Relaxed structures: Immm V3B4(110) on P42/mnm MgTa2O6(100)

3 cells of V3B4(110) on 2 of MgTa2O6(100), with [3-31] along [001]; the film is strained by +3.9% and −0.5% in the plane and −0.2% along its normal. The learned potential PET-MAD placed the film on the substrate, for up to three pairs of terminations. DFT then relaxed up to 6 Å on each side of the interface, with the rest of the substrate held and the rest of the film rigid, and the same atoms of each slab alone.

The interface (60 B, 16 Mg, 96 O, 32 Ta and 45 V atoms), relaxed in r2SCAN+rVV10:
249
Lattice="0 9.1756 0 -9.4115 0 0 0 0 43.2" pbc="T T F"
O -6.583 2.908 6.89
O -1.877 2.908 6.89
O -6.588 6.266 6.887
O -1.882 6.266 6.887
O -6.279 0 7.024
O -1.573 0 7.024
Mg -7.057 4.588 7.865
Mg -2.352 4.588 7.865
Ta -6.952 1.528 7.995
Ta -2.246 1.528 7.995
Ta -6.952 7.645 7.993
Ta -2.247 7.645 7.993
O -8.205 9.173 8.611
O -3.499 9.173 8.611
O -8.175 2.949 8.85
O -3.469 2.949 8.85
O -8.171 6.227 8.854
O -3.465 6.227 8.854
O -5.72 1.589 9.404
O -1.014 1.589 9.404
O -5.669 4.588 9.436
O -0.963 4.588 9.436
O -5.719 7.586 9.402
O -1.013 7.586 9.402
Mg -9.374 -0.001 10.281
Mg -4.668 -0.001 10.281
Ta -9.398 3.071 10.312
Ta -4.692 3.071 10.312
Ta -9.397 6.106 10.313
Ta -4.691 6.106 10.313
O -8.469 1.605 11.245
O -3.764 1.605 11.245
O -8.511 4.588 11.202
O -3.806 4.588 11.202
O -8.471 7.571 11.247
O -3.765 7.571 11.247
O -6.128 2.977 11.72
O -1.422 2.977 11.72
O -6.129 6.199 11.72
O -1.423 6.199 11.72
O -6.168 0 11.769
O -1.462 0 11.769
Ta -7.059 1.539 12.665
Ta -2.353 1.539 12.665
Mg -7.059 4.588 12.665
Mg -2.353 4.588 12.665
Ta -7.059 7.637 12.665
Ta -2.353 7.637 12.665
O -7.955 0 13.562
O -3.25 0 13.562
O -8.009 2.984 13.616
O -3.303 2.984 13.616
O -8.009 6.192 13.616
O -3.303 6.192 13.616
O -5.656 1.604 14.068
O -0.95 1.604 14.068
O -5.603 4.588 14.122
O -0.897 4.588 14.122
O -5.656 7.571 14.068
O -0.95 7.571 14.068
Mg -4.706 0 15.018
Mg 0 0 15.018
Ta -4.706 3.049 15.018
Ta 0 3.049 15.018
Ta -4.706 6.127 15.018
Ta 0 6.127 15.018
O -8.515 4.588 15.915
O -3.809 4.588 15.915
O -8.461 1.604 15.969
O -3.756 1.604 15.969
O -8.461 7.571 15.969
O -3.756 7.571 15.969
O -6.108 2.984 16.421
O -1.403 2.984 16.421
O -6.108 6.192 16.421
O -1.403 6.192 16.421
O -6.162 0 16.474
O -1.456 0 16.474
Ta -7.059 1.539 17.371
Ta -2.353 1.539 17.371
Mg -7.059 4.588 17.371
Mg -2.353 4.588 17.371
Ta -7.059 7.637 17.371
Ta -2.353 7.637 17.371
O -7.955 0 18.268
O -3.25 0 18.268
O -8.009 2.984 18.321
O -3.303 2.984 18.321
O -8.009 6.192 18.321
O -3.303 6.192 18.321
O -5.656 1.604 18.774
O -0.95 1.604 18.774
O -5.603 4.588 18.827
O -0.897 4.588 18.827
O -5.656 7.571 18.774
O -0.95 7.571 18.774
Mg -4.706 0 19.724
Mg 0 0 19.724
Ta -4.706 3.049 19.724
Ta 0 3.049 19.724
Ta -4.706 6.127 19.724
Ta 0 6.127 19.724
O -8.447 1.585 20.59
O -3.716 1.615 20.648
O -8.511 4.591 20.613
O -3.8 4.593 20.613
O -8.446 7.559 20.632
O -3.697 7.554 20.664
O -6.119 2.998 21.124
O -6.114 6.185 21.127
O -6.11 0.004 21.244
O -1.355 2.988 21.212
O -1.36 6.173 21.193
O -1.347 0.018 21.27
Ta -7.114 1.572 22.036
Ta -2.262 7.714 22.021
Mg -7.099 4.61 22.139
Mg -2.368 4.594 22.132
Ta -7.054 7.64 22.065
Ta -2.43 1.648 22.181
O -3.305 0.009 22.856
O -8.174 2.959 22.903
O -8.038 9.162 22.872
O -3.438 2.987 22.97
O -3.306 6.21 22.981
O -8.138 6.294 23.041
O -5.872 1.736 23.525
O -5.724 4.711 23.64
O -5.816 7.475 23.553
O -1.056 7.516 23.648
O -1.091 1.642 23.726
O -1.05 4.565 23.951
Mg -4.878 0.069 24.105
Mg -0.028 9.145 24.291
Ta -4.504 6.106 24.396
Ta -9.396 6.027 24.515
Ta -9.25 2.93 24.587
Ta -4.89 3.138 24.612
O -8.06 4.533 24.853
O -3.627 4.497 25.007
O -8.265 1.37 25.115
O -3.953 7.828 25.076
O -3.987 1.55 25.162
O -9.134 7.707 25.894
V -7.48 1.751 26.815
B -5.831 3.348 26.797
V -7.901 4.502 26.769
B -8.949 6.502 26.802
V -4.621 1.382 26.912
B -0.143 2.99 26.94
V -1.605 7.524 26.926
V -4.213 7.917 26.903
B -6.26 9.092 26.937
B -2.667 0.321 27.046
V -1.206 4.893 26.983
B -3.214 5.98 26.993
B -4.358 3.331 27.829
B -7.461 6.393 27.793
B -6.225 7.592 27.784
B -1.198 0.303 27.868
B -9.392 1.498 27.86
B -3.135 4.516 27.869
V -8.409 8.55 27.937
V -2.169 2.397 28.002
V -5.283 5.476 27.953
V -6.295 3.001 28.936
B -7.39 5.022 28.935
V -0.027 6.074 28.943
V -5.905 0.337 29.014
B -7.969 1.403 28.967
B -4.255 1.961 29.001
V -9.035 3.402 28.988
B -1.71 4.467 29.003
V -2.776 6.469 29.035
B -4.851 7.514 28.997
B -1.105 8.073 28.982
V -3.165 9.106 29.057
B -7.851 0.005 30.029
V -0.622 0.923 30.03
B -2.828 1.857 30.047
B -1.58 3.052 30.03
V -3.78 3.981 30.033
B -5.969 4.907 30.007
B -4.732 6.112 30.027
V -6.907 7.04 30.001
B -9.087 7.973 30.017
B -2.731 0.455 31.114
V -4.774 1.518 31.108
V -7.529 1.905 31.1
B -0.157 2.978 31.094
B -5.871 3.51 31.078
V -7.906 4.578 31.076
V -1.247 4.966 31.105
B -3.305 6.034 31.105
B -8.998 6.566 31.082
V -1.624 7.628 31.097
V -4.392 8.023 31.115
B -6.44 9.092 31.1
B -1.303 0.367 32.139
B -0.064 1.569 32.138
V -2.25 2.497 32.13
B -4.44 3.426 32.139
B -3.201 4.627 32.138
V -5.387 5.555 32.13
B -7.577 6.484 32.139
B -6.339 7.686 32.138
V -8.524 8.614 32.13
V -3.249 0.024 33.209
V -6.003 0.423 33.214
B -8.053 1.486 33.195
B -4.343 2.026 33.199
V -6.386 3.082 33.209
V -9.14 3.481 33.214
B -1.779 4.544 33.195
B -7.48 5.085 33.199
V -0.112 6.141 33.209
V -2.866 6.54 33.214
B -4.916 7.603 33.195
B -1.206 8.143 33.199
B -7.939 0.082 34.244
V -0.736 1.022 34.196
B -2.911 1.923 34.246
B -1.665 3.141 34.244
V -3.873 4.081 34.196
B -6.048 4.982 34.246
B -4.802 6.199 34.244
V -7.01 7.139 34.196
B -9.185 8.04 34.246
V -4.858 1.643 35.262
V -7.669 1.999 35.263
V -7.995 4.701 35.262
V -1.394 5.058 35.263
V -1.721 7.76 35.262
V -4.531 8.116 35.263
B -6.527 0.041 35.437
B -2.848 0.536 35.444
B -0.252 3.1 35.437
B -5.985 3.594 35.444
B -3.389 6.158 35.437
B -9.122 6.653 35.444
V -2.393 2.639 36.188
V -5.53 5.697 36.188
V -8.667 8.756 36.188
B -1.341 0.458 36.31
B -0.163 1.621 36.312
B -4.478 3.517 36.31
B -3.3 4.68 36.312
B -7.615 6.575 36.31
B -6.437 7.738 36.312

The strained slab of Immm V3B4(110) alone (60 B and 45 V atoms), relaxed in r2SCAN+rVV10:
105
Lattice="0 9.1756 0 -9.4115 0 0 0 0 23.04" pbc="T T F"
B -2.56 0.265 6.811
B -9.255 2.906 6.803
B -5.697 3.323 6.811
B -2.981 5.965 6.803
B -8.834 6.382 6.811
B -6.118 9.023 6.803
V -4.526 1.329 6.876
V -7.228 1.764 6.885
V -7.663 4.388 6.876
V -0.953 4.822 6.884
V -1.389 7.447 6.876
V -4.09 7.881 6.884
B -1.05 0.227 7.693
B -9.22 1.413 7.68
B -4.187 3.286 7.693
B -2.946 4.471 7.68
B -7.324 6.344 7.693
B -6.083 7.53 7.68
V -1.996 2.343 7.864
V -5.133 5.401 7.864
V -8.27 8.46 7.864
V -5.748 0.284 8.917
B -7.831 1.338 8.898
B -4.091 1.909 8.896
V -6.144 2.933 8.917
V -8.885 3.342 8.917
B -1.557 4.397 8.898
B -7.228 4.968 8.896
V -9.281 5.991 8.917
V -2.611 6.401 8.917
B -4.694 7.455 8.898
B -0.954 8.026 8.896
V -3.007 9.05 8.917
V -0.471 0.863 9.932
B -2.663 1.793 9.935
B -1.425 2.993 9.934
V -3.608 3.921 9.932
B -5.8 4.852 9.935
B -4.562 6.051 9.934
V -6.745 6.98 9.932
B -8.937 7.91 9.935
B -7.7 9.11 9.934
B -2.571 0.395 11.009
V -4.611 1.453 11.008
V -7.368 1.851 11.011
B -0.005 2.917 11.009
B -5.708 3.453 11.009
V -7.748 4.512 11.008
V -1.094 4.909 11.011
B -3.142 5.975 11.009
B -8.846 6.512 11.009
V -1.474 7.57 11.008
V -4.231 7.968 11.011
B -6.28 9.034 11.009
B -1.145 0.31 12.049
B -9.318 1.512 12.048
V -2.092 2.44 12.041
B -4.282 3.369 12.049
B -3.043 4.57 12.048
V -5.229 5.498 12.041
B -7.419 6.427 12.049
B -6.18 7.629 12.048
V -8.366 8.557 12.041
V -5.845 0.365 13.125
B -7.895 1.429 13.106
B -4.185 1.969 13.11
V -6.228 3.025 13.12
V -8.982 3.424 13.125
B -1.62 4.487 13.106
B -7.322 5.028 13.11
V -9.365 6.084 13.12
V -2.708 6.483 13.125
B -4.758 7.546 13.106
B -1.048 8.086 13.11
V -3.091 9.142 13.12
V -0.578 0.965 14.106
V -3.715 4.024 14.106
V -6.852 7.082 14.106
B -7.781 0.025 14.155
B -2.753 1.866 14.156
B -1.506 3.084 14.155
B -5.89 4.925 14.156
B -4.644 6.142 14.155
B -9.027 7.983 14.156
V -4.7 1.586 15.172
V -7.51 1.942 15.173
V -7.837 4.644 15.172
V -1.236 5.001 15.173
V -1.562 7.703 15.172
V -4.373 8.059 15.173
B -0.094 3.043 15.348
B -3.231 6.101 15.348
B -6.368 9.16 15.348
B -2.689 0.479 15.354
B -5.826 3.537 15.354
B -8.964 6.596 15.354
V -2.235 2.581 16.099
V -5.372 5.64 16.099
V -8.509 8.698 16.099
B -1.183 0.401 16.221
B -0.005 1.564 16.223
B -4.32 3.459 16.221
B -3.142 4.622 16.223
B -7.457 6.518 16.221
B -6.279 7.681 16.223

The interface (60 B, 16 Mg, 96 O, 32 Ta and 45 V atoms), relaxed in r2SCAN+rVV10:
249
Lattice="0 9.1756 0 -9.4115 0 0 0 0 43.2" pbc="T T F"
O -6.583 2.908 7.128
O -1.877 2.908 7.128
O -6.588 6.266 7.124
O -1.882 6.266 7.124
O -6.279 0 7.261
O -1.573 0 7.261
Mg -7.057 4.588 8.103
Mg -2.352 4.588 8.103
Ta -6.952 1.528 8.232
Ta -2.246 1.528 8.232
Ta -6.952 7.645 8.23
Ta -2.247 7.645 8.23
O -8.205 9.173 8.848
O -3.499 9.173 8.848
O -8.175 2.949 9.087
O -3.469 2.949 9.087
O -8.171 6.227 9.092
O -3.465 6.227 9.092
O -5.72 1.589 9.642
O -1.014 1.589 9.642
O -5.719 7.586 9.639
O -1.013 7.586 9.639
O -5.669 4.588 9.674
O -0.963 4.588 9.674
Mg -9.374 -0.001 10.518
Mg -4.668 -0.001 10.518
Ta -9.398 3.071 10.55
Ta -4.692 3.071 10.55
Ta -9.397 6.106 10.551
Ta -4.691 6.106 10.551
O -8.511 4.588 11.439
O -3.806 4.588 11.439
O -8.469 1.605 11.483
O -3.764 1.605 11.483
O -8.471 7.571 11.484
O -3.765 7.571 11.484
O -6.168 0 12.006
O -1.462 0 12.006
O -6.128 2.977 11.958
O -1.422 2.977 11.958
O -6.129 6.199 11.957
O -1.423 6.199 11.957
Ta -7.059 1.539 12.903
Ta -2.353 1.539 12.903
Mg -7.059 4.588 12.903
Mg -2.353 4.588 12.903
Ta -7.059 7.637 12.903
Ta -2.353 7.637 12.903
O -7.955 0 13.8
O -3.25 0 13.8
O -8.009 2.984 13.853
O -3.303 2.984 13.853
O -8.009 6.192 13.853
O -3.303 6.192 13.853
O -5.656 1.604 14.306
O -0.95 1.604 14.306
O -5.656 7.571 14.306
O -0.95 7.571 14.306
O -5.603 4.588 14.359
O -0.897 4.588 14.359
Mg -4.706 0 15.256
Mg 0 0 15.256
Ta -4.706 3.049 15.256
Ta 0 3.049 15.256
Ta -4.706 6.127 15.256
Ta 0 6.127 15.256
O -8.461 1.604 16.206
O -3.756 1.604 16.206
O -8.515 4.588 16.153
O -3.809 4.588 16.153
O -8.461 7.571 16.206
O -3.756 7.571 16.206
O -6.162 0 16.712
O -1.456 0 16.712
O -6.108 2.984 16.659
O -1.403 2.984 16.659
O -6.108 6.192 16.659
O -1.403 6.192 16.659
Ta -7.059 1.539 17.609
Ta -2.353 1.539 17.609
Mg -7.059 4.588 17.609
Mg -2.353 4.588 17.609
Ta -7.059 7.637 17.609
Ta -2.353 7.637 17.609
O -7.955 0 18.505
O -3.25 0 18.505
O -8.009 2.984 18.559
O -3.303 2.984 18.559
O -8.009 6.192 18.559
O -3.303 6.192 18.559
O -5.656 1.604 19.011
O -0.95 1.604 19.011
O -5.656 7.571 19.011
O -0.95 7.571 19.011
O -5.603 4.588 19.065
O -0.897 4.588 19.065
Mg -4.706 0 19.962
Mg 0 0 19.962
Ta -4.706 3.049 19.962
Ta 0 3.049 19.962
Ta -4.706 6.127 19.962
Ta 0 6.127 19.962
O -8.43 1.533 20.735
O -8.492 4.602 20.811
O -3.786 4.613 20.838
O -3.725 1.663 20.937
O -8.437 7.565 20.882
O -3.654 7.551 20.892
O -6.085 3 21.409
O -1.362 2.964 21.435
O -6.066 6.204 21.388
O -1.338 6.188 21.444
O -6.065 9.16 21.484
O -1.328 0.069 21.557
Ta -7.274 1.655 22.279
Mg -7.065 4.606 22.341
Mg -2.358 4.648 22.342
Ta -7.016 7.708 22.254
Ta -2.251 7.741 22.252
Ta -2.402 1.698 22.507
O -8.253 2.978 22.972
O -8.06 9.174 23.107
O -3.31 9.165 23.061
O -3.436 3.165 23.224
O -7.978 6.209 23.22
O -3.287 6.307 23.325
O -5.805 7.578 23.843
O -6.007 1.654 23.855
O -5.522 4.763 23.913
O -1.005 7.52 23.928
O -1.155 1.73 23.985
O -1.037 4.571 23.981
Mg -4.864 0.069 24.248
Ta -9.328 5.968 24.534
Mg -0.004 0.091 24.569
Ta -4.935 2.988 24.646
Ta -4.555 6.246 24.687
O -3.736 1.539 25.039
O -8.037 4.228 24.965
Ta -0.202 3.078 25.287
O -8.572 1.562 25.61
O -4.156 8.053 25.679
O -8.556 7.744 25.818
O -3.431 5.401 25.941
B -8.207 6.56 26.627
B -3.079 8.335 26.611
B -1.932 0.425 26.741
B -6.253 2.301 26.744
V -7.232 4.362 26.688
B -0.115 5.435 26.734
V -4.094 1.466 26.849
B -5.118 3.501 26.806
V -0.991 7.564 26.86
B -6.712 6.45 27.546
B -6.198 0.836 27.604
V -8.235 1.942 27.61
B -9.381 3.92 27.579
V -2.103 5.038 27.605
B -0.556 0.382 27.734
B -3.643 3.382 27.738
V -4.669 5.401 27.729
V -5.075 8.076 27.746
V -1.653 2.352 27.811
B -3.03 7.084 27.8
V -7.912 8.461 27.767
B -7.916 3.852 28.723
B -6.675 5.088 28.732
B -4.803 0.793 28.812
V -5.715 2.919 28.799
V -8.872 5.992 28.774
B -1.638 6.916 28.802
B -0.402 8.143 28.823
V -2.616 9.064 28.837
B -3.563 2.015 28.863
V -6.733 0.472 29.817
V -0.081 0.858 29.848
B -7.815 2.461 29.805
V -0.442 3.52 29.784
B -5.265 4.982 29.825
B -1.546 5.5 29.806
V -6.352 6.96 29.8
B -8.387 8.034 29.84
B -4.694 8.576 29.846
B -2.125 1.925 29.869
V -3.228 3.93 29.854
V -3.587 6.582 29.855
B -2.022 0.515 30.909
V -4.217 1.445 30.921
B -6.406 2.376 30.898
B -5.165 3.582 30.897
V -7.344 4.501 30.876
B -0.122 5.425 30.883
B -8.292 6.625 30.893
V -1.059 7.546 30.901
B -3.259 8.492 30.904
B -0.592 0.428 31.941
B -6.296 0.971 31.944
V -8.342 2.034 31.94
V -1.686 2.426 31.942
B -3.729 3.486 31.941
B -0.022 4.029 31.944
V -2.068 5.093 31.94
V -4.823 5.484 31.942
B -6.867 6.545 31.941
B -3.159 7.088 31.944
V -5.205 8.151 31.94
V -7.96 8.543 31.942
B -4.874 0.893 33.005
B -3.638 2.088 33.005
V -5.822 3.015 33.004
B -8.012 3.951 33.005
B -6.776 5.147 33.005
V -8.96 6.073 33.004
B -1.737 7.01 33.005
B -0.501 8.206 33.005
V -2.685 9.132 33.004
V -6.832 0.539 34.025
V -0.148 0.95 34.027
B -2.215 1.97 34.048
B -7.88 2.553 34.049
V -0.558 3.597 34.025
V -3.286 4.008 34.027
B -5.352 5.028 34.048
B -1.605 5.612 34.049
V -3.695 6.656 34.025
V -6.423 7.067 34.027
B -8.489 8.087 34.048
B -4.742 8.67 34.049
V -4.32 1.549 35.063
V -7.457 4.607 35.063
V -1.183 7.666 35.063
B -2.11 0.597 35.237
B -6.484 2.468 35.248
B -5.247 3.656 35.237
B -0.21 5.526 35.248
B -8.384 6.714 35.237
B -3.347 8.585 35.248
V -8.48 2.111 36.047
V -2.205 5.17 36.047
V -5.342 8.228 36.047
B -0.612 0.544 36.129
B -6.427 0.984 36.133
V -1.763 2.559 36.051
B -3.749 3.603 36.129
B -0.152 4.042 36.133
V -4.9 5.617 36.051
B -6.886 6.661 36.129
B -3.289 7.101 36.133
V -8.037 8.676 36.051

The strained slab of Immm V3B4(110) alone (60 B and 45 V atoms), relaxed in r2SCAN+rVV10:
105
Lattice="0 9.1756 0 -9.4115 0 0 0 0 23.04" pbc="T T F"
B -1.921 0.432 6.805
B -6.239 2.332 6.804
B -5.058 3.49 6.805
B -9.376 5.39 6.804
B -8.195 6.549 6.805
B -3.101 8.449 6.804
V -4.02 1.327 6.939
V -7.158 4.385 6.939
V -0.883 7.444 6.939
B -0.413 0.372 7.656
B -6.161 0.851 7.664
B -3.55 3.43 7.656
B -9.298 3.91 7.664
B -6.688 6.489 7.656
B -3.024 6.968 7.664
V -8.16 1.968 7.854
V -1.56 2.322 7.858
V -1.885 5.026 7.854
V -4.697 5.381 7.858
V -5.023 8.085 7.854
V -7.834 8.44 7.858
B -4.736 0.807 8.875
B -3.487 2.028 8.872
V -5.668 2.928 8.926
B -7.873 3.866 8.875
B -6.624 5.087 8.872
V -8.805 5.987 8.926
B -1.599 6.924 8.875
B -0.35 8.145 8.872
V -2.531 9.045 8.926
V -6.663 0.473 9.908
V -0.021 0.858 9.912
B -2.067 1.924 9.932
B -7.758 2.468 9.932
V -0.388 3.532 9.908
V -3.158 3.916 9.912
B -5.205 4.982 9.932
B -1.484 5.527 9.932
V -3.526 6.59 9.908
V -6.295 6.975 9.912
B -8.342 8.041 9.932
B -4.621 8.585 9.932
B -1.962 0.524 10.993
V -4.141 1.447 10.989
B -6.337 2.379 10.995
B -5.099 3.583 10.993
V -7.279 4.505 10.989
B -0.063 5.437 10.995
B -8.236 6.641 10.993
V -1.004 7.564 10.989
B -3.2 8.496 10.995
B -0.534 0.436 12.031
B -6.238 0.979 12.034
V -8.285 2.042 12.03
V -1.628 2.434 12.033
B -3.672 3.495 12.031
B -9.375 4.037 12.034
V -2.01 5.101 12.03
V -4.766 5.493 12.033
B -6.809 6.553 12.031
B -3.101 7.096 12.034
V -5.147 8.159 12.03
V -7.903 8.551 12.033
B -4.816 0.901 13.095
B -3.58 2.097 13.095
V -5.764 3.023 13.095
B -7.954 3.959 13.095
B -6.718 5.155 13.095
V -8.902 6.082 13.095
B -1.679 7.018 13.095
B -0.443 8.214 13.095
V -2.627 9.14 13.095
V -6.774 0.547 14.115
V -0.091 0.958 14.117
B -2.157 1.978 14.139
B -7.822 2.562 14.14
V -0.5 3.606 14.115
V -3.228 4.016 14.117
B -5.294 5.037 14.139
B -1.548 5.62 14.14
V -3.637 6.664 14.115
V -6.365 7.075 14.117
B -8.431 8.095 14.139
B -4.685 8.679 14.14
V -4.262 1.557 15.153
V -7.399 4.615 15.153
V -1.125 7.674 15.153
B -2.052 0.605 15.327
B -6.427 2.476 15.338
B -5.189 3.664 15.327
B -0.152 5.535 15.338
B -8.326 6.723 15.327
B -3.289 8.593 15.338
V -8.422 2.119 16.137
V -1.705 2.567 16.142
V -2.147 5.178 16.137
V -4.842 5.626 16.142
V -5.285 8.236 16.137
V -7.979 8.684 16.142
B -0.554 0.552 16.219
B -6.369 0.992 16.223
B -3.691 3.611 16.219
B -0.094 4.05 16.223
B -6.829 6.67 16.219
B -3.232 7.109 16.223
